Relaxed point defects in HfW2K2BaO9 (P3m1)

Each is one defect in a periodic cell, named by the atoms that it adds and removes. Nearby atoms may have rearranged, and its site needn't be the most stable one. Unless it was free, the lattice is the bulk crystal's, which may come from another functional.

One O vacancy (Ba6Hf6K12O53W12, net moment 1.1 μB), relaxed in r2SCAN:
89
Lattice="-8.5233 -4.921 0 8.5233 -4.921 0 0 0 13.9015" pbc="T T T"
Ba -5.675 -3.285 1.146
Ba 0.013 -3.275 1.132
Ba 5.683 -3.294 1.132
O 0.025 -8.165 1.24
O -4.3 -5.767 1.213
O -1.392 -5.758 1.171
O 1.402 -5.781 1.24
O 4.318 -5.77 1.216
O -2.838 -3.235 1.213
O 2.859 -3.238 1.215
O -1.449 -0.857 1.215
O 1.474 -0.854 1.216
W -0.053 -6.531 2.326
W -5.668 -6.566 2.36
W -2.829 -1.65 2.36
O -4.238 -7.384 3.466
O -1.409 -7.39 3.472
O -5.671 -4.92 3.479
K -2.814 -4.937 3.481
O 0.013 -4.927 3.472
K 2.87 -4.906 3.484
O 5.701 -4.923 3.462
O -4.257 -2.471 3.479
O -1.407 -2.48 3.466
O 1.432 -2.475 3.462
K 0.001 -0.032 3.484
W -2.822 -8.207 4.6
W 0.014 -3.295 4.6
W -5.577 -3.341 4.672
O 1.483 -8.963 5.69
O -2.813 -6.643 5.749
O 2.821 -6.644 5.69
O -4.235 -4.116 5.709
O -1.336 -4.084 5.749
O 1.387 -4.076 5.744
O 4.332 -4.081 5.735
O 7.065 -4.084 5.744
O 0.018 -1.711 5.735
K 0.008 -6.566 5.791
K 2.86 -1.675 5.775
K -2.801 -1.64 5.775
Hf 2.856 -4.921 6.92
Hf 0.008 -0.012 6.92
Hf -2.779 -4.957 6.953
O -7.031 -5.766 8.14
O 4.32 -5.791 8.14
Ba -5.664 -3.291 8.121
Ba 0.029 -3.283 8.097
Ba 5.699 -3.304 8.097
O 0.025 -8.167 8.161
O -4.279 -5.775 8.16
O -1.351 -5.781 8.169
O 1.403 -5.78 8.161
O -2.82 -3.249 8.16
O 2.863 -3.247 8.159
O -1.439 -0.855 8.159
W -5.662 -6.568 9.316
W 0.024 -6.575 9.324
W -2.825 -1.655 9.316
O -1.409 -7.397 10.419
O 1.445 -7.395 10.42
O -5.67 -4.923 10.413
K -2.824 -4.931 10.444
O 0.019 -4.923 10.419
K 2.858 -4.926 10.444
O 5.696 -4.925 10.411
O -4.253 -2.47 10.413
O -1.401 -2.471 10.412
O 1.431 -2.47 10.411
O 4.281 -2.472 10.412
K 0.013 -0.012 10.444
W -2.828 -8.207 11.545
W -5.672 -3.286 11.549
W 0.012 -3.289 11.545
O -1.463 -8.991 12.699
O -2.839 -6.628 12.683
K 0.01 -6.567 12.717
O 2.852 -6.632 12.695
O -7.036 -4.075 12.695
O -4.311 -4.072 12.685
O -1.362 -4.069 12.683
O 1.373 -4.08 12.699
O 4.327 -4.078 12.69
O 0.013 -1.709 12.69
K 2.847 -1.651 12.717
K -2.829 -1.64 12.717
Hf -2.847 -4.917 13.839
Hf 2.852 -4.927 13.86
Hf 0.011 -0.006 13.86
